Relaxed structures: R-3m CaCN2(01-12) on Fm-3m PbTe(110)

3 cells of CaCN2(01-12) on 2 of PbTe(110), with [20-2-1] along [001]; the film is strained by +2.5% and −1.2% in the plane and +0.2% along its normal. The learned potential PET-MAD placed the film on the substrate, for up to three pairs of terminations. DFT then relaxed up to 6 Å on each side of the interface, with the rest of the substrate held and the rest of the film rigid, and the same atoms of each slab alone.

The strained slab of R-3m CaCN2(01-12) alone (21 C, 21 Ca and 42 N atoms), relaxed in r2SCAN+rVV10:
84
Lattice="0 6.5078 0 -9.2034 0 0 0 0 32" pbc="T T F"
N -4.302 0.428 6.915
N -7.37 2.597 6.915
N -1.234 4.766 6.915
Ca -6.66 0.347 7.332
C -3.632 1.375 7.287
Ca -0.524 2.516 7.332
C -6.699 3.545 7.287
Ca -3.592 4.686 7.332
C -0.564 5.714 7.287
N -9.086 0.169 7.669
N -2.951 2.338 7.669
N -6.019 4.507 7.67
N -6.544 0.51 9.718
N -0.408 2.68 9.718
N -3.476 4.849 9.718
Ca -8.96 0.35 10.145
Ca -2.824 2.519 10.145
Ca -5.892 4.688 10.145
C -5.89 1.438 10.186
C -8.958 3.608 10.186
C -2.822 5.777 10.186
N -2.168 0.197 10.651
N -5.236 2.367 10.651
N -8.304 4.536 10.651
N -8.734 0.631 12.581
N -2.599 2.801 12.581
N -5.666 4.97 12.581
Ca -1.984 0.49 13.076
C -8.121 1.576 13.075
Ca -5.052 2.659 13.076
C -1.986 3.745 13.075
Ca -8.12 4.829 13.076
C -5.053 5.914 13.075
N -4.441 0.35 13.572
N -7.508 2.519 13.572
N -1.373 4.688 13.572
N -1.778 0.708 15.506
N -4.845 2.877 15.506
N -7.913 5.046 15.506
Ca -4.231 0.567 16.002
C -1.165 1.652 16.001
Ca -7.299 2.736 16.002
C -4.232 3.821 16.001
Ca -1.163 4.905 16.002
C -7.3 5.991 16.001
N -6.688 0.426 16.497
N -0.552 2.595 16.497
N -3.62 4.765 16.497
N -4.024 0.784 18.432
N -7.092 2.954 18.432
N -0.957 5.123 18.432
Ca -6.478 0.643 18.928
C -3.411 1.728 18.927
Ca -0.343 2.812 18.928
C -6.479 3.898 18.927
Ca -3.41 4.982 18.928
C -0.344 6.067 18.927
N -8.934 0.503 19.423
N -2.799 2.672 19.423
N -5.866 4.841 19.423
N -6.298 0.947 21.36
N -0.162 3.116 21.36
N -3.23 5.285 21.36
C -5.645 1.87 21.832
C -8.713 4.04 21.832
C -2.578 6.209 21.832
Ca -8.711 0.788 21.873
Ca -2.575 2.957 21.873
Ca -5.643 5.127 21.873
N -1.926 0.624 22.306
N -4.994 2.794 22.306
N -8.062 4.963 22.306
N -8.576 0.98 24.363
N -2.441 3.149 24.363
N -5.508 5.318 24.363
Ca -1.801 0.8 24.698
Ca -4.869 2.97 24.698
Ca -7.936 5.139 24.698
C -7.899 1.937 24.766
C -1.763 4.106 24.766
C -4.831 6.276 24.766
N -4.166 0.714 25.145
N -7.233 2.883 25.145
N -1.098 5.052 25.145
